Relaxed crystal structures

MnZrO3 (R3c), relaxed in r2SCAN+U+rVV10:
{"group": "R3c", "cell": {"a": 5.4, "c": 14.395}, "sites": [["Mn", "6a", 0, 0, 0], ["Zr", "6a", 0, 0, 0.2169], ["O", "18b", 0.0437, 0.3553, 0.2827]]}

KMnO2 (Pmn21), relaxed in PBE0:
{"group": "Pmn2_1", "cell": {"a": 2.874, "b": 6.945, "c": 5.359}, "sites": [["K", "2a", 0, 0.1316, 0], ["Mn", "2a", 0, 0.617, 0.0007], ["O", "2a", 0, 0.1994, 0.5066], ["O", "2a", 0, 0.5556, 0.4173]]}
